Relaxed point defects in Zr3SbN (Cmcm)

Each is one defect in a periodic cell, named by the atoms that it adds and removes. Nearby atoms may have rearranged, and its site needn't be the most stable one. Unless it was free, the lattice is the bulk crystal's, which may come from another functional.

One Zr vacancy (N12Sb12Zr35), relaxed in r2SCAN:
59
Lattice="-10.6966 0 0 5.3483 5.8058 8.8032 0 23.2233 17.6063" pbc="T T T"
Sb -5.348 2.867 2.202
Zr -7.149 4.329 3.986
Zr -3.547 4.329 3.986
Zr 0 4.366 4.039
N -8.906 5.799 4.406
N -5.348 5.781 4.391
N -1.79 5.799 4.406
Zr -1.787 5.249 6.609
Zr 1.787 5.249 6.609
Zr -5.348 5.276 6.602
Sb -5.348 8.73 6.62
Zr -7.154 7.228 8.39
Zr -3.542 7.228 8.39
Zr 0 7.249 8.391
N -5.348 5.824 8.815
Zr -1.754 10.185 9.208
Zr 1.754 10.185 9.208
Sb -3.661 8.757 10.909
Sb 3.661 8.757 10.909
Zr -7.122 12.075 10.945
Zr -3.574 12.075 10.945
Zr 0 12.147 11.013
Sb -8.896 14.443 11.012
Sb -5.348 14.419 10.989
Sb -1.8 14.443 11.012
Zr -7.137 15.987 12.798
Zr -3.559 15.987 12.798
Zr 0 15.96 12.782
N -8.918 17.414 13.229
N -1.779 17.414 13.229
Zr -5.348 13.043 13.603
Zr -1.788 13.039 13.609
Zr 1.788 13.039 13.609
Sb -3.57 14.555 15.409
Sb 3.57 14.555 15.409
Zr -1.798 16.849 15.433
Zr 1.798 16.849 15.433
Zr -5.348 16.88 15.388
Sb -8.937 20.356 15.446
Sb -1.76 20.356 15.446
Zr 0 18.694 17.214
Zr -7.078 18.903 17.182
Zr -3.619 18.903 17.182
N -5.348 17.443 17.593
N -1.917 17.486 17.556
N 1.917 17.486 17.556
N -7.134 23.231 17.631
N -3.563 23.231 17.631
Zr -1.778 21.798 18.042
Zr 1.778 21.798 18.042
Zr -5.348 21.797 18.054
Zr -7.142 23.821 19.837
Zr -3.554 23.821 19.837
Zr 0 23.787 19.818
N 0 23.242 22.011
Zr -5.348 24.657 22.442
Zr -1.79 24.696 22.411
Zr 1.79 24.696 22.411
Sb 0 26.191 24.197

One N vacancy (N11Sb12Zr36), relaxed in r2SCAN:
59
Lattice="-10.6966 0 0 5.3483 5.8058 8.8032 0 23.2233 17.6063" pbc="T T T"
N -7.073 0 0
N -3.624 0 0
Sb -8.915 2.85 2.227
Sb -5.348 2.864 2.224
Sb -1.781 2.85 2.227
Zr -7.12 4.383 4.006
Zr -3.576 4.383 4.006
Zr 0 4.384 3.984
N -5.348 5.817 4.458
Zr -1.775 5.267 6.601
Zr 1.775 5.267 6.601
Zr -5.348 5.328 6.698
Sb -5.348 8.683 6.663
Zr -3.415 7.304 8.383
Zr 0 7.265 8.38
Zr 3.415 7.304 8.383
N -7.136 11.612 8.803
N -3.56 11.612 8.803
N 0 11.612 8.803
Zr -1.787 10.146 9.226
Zr 1.787 10.146 9.226
Zr -5.348 10.167 9.261
Zr 0 12.137 11.004
Zr -7.127 12.18 11.004
Zr -3.569 12.18 11.004
Sb -8.935 14.443 11.016
Sb -1.761 14.443 11.016
Zr 0 15.948 12.813
Zr -7.142 15.952 12.791
Zr -3.555 15.952 12.791
N -3.559 11.623 13.21
N 3.559 11.623 13.21
N -8.908 17.406 13.2
N -1.789 17.406 13.2
Zr -5.348 13.081 13.596
Zr -1.794 13.077 13.618
Zr 1.794 13.077 13.618
Sb -3.587 14.586 15.393
Sb 3.587 14.586 15.393
Zr -1.779 16.849 15.406
Zr 1.779 16.849 15.406
Zr -5.348 16.892 15.406
Zr 0 18.862 17.148
Zr -7.135 18.883 17.183
Zr -3.562 18.883 17.183
Zr -8.763 21.725 18.026
Zr -1.933 21.725 18.026
Zr -5.348 21.764 18.03
Sb 0 20.346 19.746
Zr 0 23.702 19.711
Zr -7.123 23.762 19.808
Zr -3.573 23.762 19.808
N 0 23.212 21.951
Zr -5.348 24.646 22.425
Zr -1.772 24.646 22.403
Zr 1.772 24.646 22.403
Sb -3.567 26.179 24.183
Sb 0 26.165 24.186
Sb 3.567 26.179 24.183
